Relaxed structures: amorphous Hf64Si36 oxide

A learned potential made each cell by melting and quenching, and DFT then relaxed it at 0 K.

A cell of the glass, with its volume free (Hf21O66Si12), relaxed in r2SCAN+rVV10:
99
Lattice="10.9526 0 0 0 10.9526 0 0 0 10.9526" pbc="T T T"
O 8.007 0.154 0.031
Hf 6.646 1.703 0.135
O 7.336 3.489 0.073
O 0.23 1.828 0.391
O 3.578 8.436 0.417
O 6.084 7.509 0.619
O 9.91 9.35 0.598
Hf 4.12 6.469 0.827
O 8.558 6.244 0.856
O 0.293 6.961 0.92
Hf 0.785 8.942 0.891
Si 10.131 5.753 1.032
Si 8.678 10.207 1.182
O 2.535 2.335 1.308
O 1.69 10.675 1.253
Si 1.288 1.278 1.467
Si 7.129 6.636 1.508
Hf 5.28 9.404 1.451
O 6.008 0.528 1.66
O 6.115 5.342 1.8
O 7.497 9.287 1.854
O 9.396 0.093 2.391
O 3.24 5.451 2.366
O 10.215 5.064 2.48
O 4.501 7.761 2.556
O 3.98 10.444 2.646
O 5.343 2.998 2.678
Hf 3.159 3.405 2.781
O 7.336 7.139 3.022
O 0.934 1.187 3.079
Si 6.06 4.391 3.137
O 0.562 9.513 3.324
Hf 5.42 0.894 3.552
Si 7.456 8.65 3.634
Si 10.055 10.196 3.64
O 1.545 3.652 3.828
O 7.471 4.207 3.819
O 6.093 9.611 3.786
O 3.494 1.705 3.881
O 9.01 9.013 3.925
Hf 2.384 10.502 3.864
Hf 3.631 6.756 3.978
O 9.533 2.52 4.225
Hf 9.375 4.626 4.167
O 4.997 5.143 4.167
O 7.255 1.083 4.392
O 3.038 8.732 4.802
O 9.929 0.246 4.943
Hf 0.63 2.246 4.861
Si 8.678 1.38 5.025
O 9.139 6.355 5.033
O 2.03 6.256 5.109
O 4.565 0.053 5.312
O 7.114 8.107 5.272
O 1.797 0.593 5.487
O 4.983 3.024 5.698
O 10.627 4.08 5.717
O 4.647 7.085 5.813
Hf 5.278 9.188 5.822
Si 8.001 6.91 6.01
Hf 3.558 1.709 6.111
Hf 5.222 4.888 6.303
O 1.949 2.996 6.362
O 6.989 5.718 6.408
Hf 1.249 4.958 6.499
O 8.603 1.706 6.606
Hf 2.801 7.501 6.782
O 3.299 5.304 7.054
O 8.707 7.581 7.277
O 6.397 9.823 7.282
O 0.984 6.92 7.41
O 3.733 9.204 7.43
O 4.107 1.375 7.941
Si 8.529 2.303 8.114
O 7.981 3.796 8.194
O 5.23 4.247 8.232
O 1.203 4.734 8.605
O 10.048 2.303 8.728
O 3.201 7.108 8.803
O 7.43 1.353 8.941
Si 8.604 7.451 8.881
Hf 3.419 4.848 9.109
Hf 6.982 10.283 9.054
O 7.379 6.477 9.266
Si 3.585 1.555 9.449
O 8.278 8.934 9.422
O 2.57 2.872 9.522
Hf 6.762 4.667 9.503
Hf 0.97 6.678 9.509
O 9.994 6.926 9.456
Hf 3.412 9.25 9.489
O 2.838 0.173 9.8
Hf 0.426 3.149 9.875
O 1.396 8.688 9.949
O 5.369 9.898 10.206
O 4.873 1.944 10.348
O 4.927 5.207 10.444
O 2.452 5.739 10.724
O 10.595 4.698 10.824
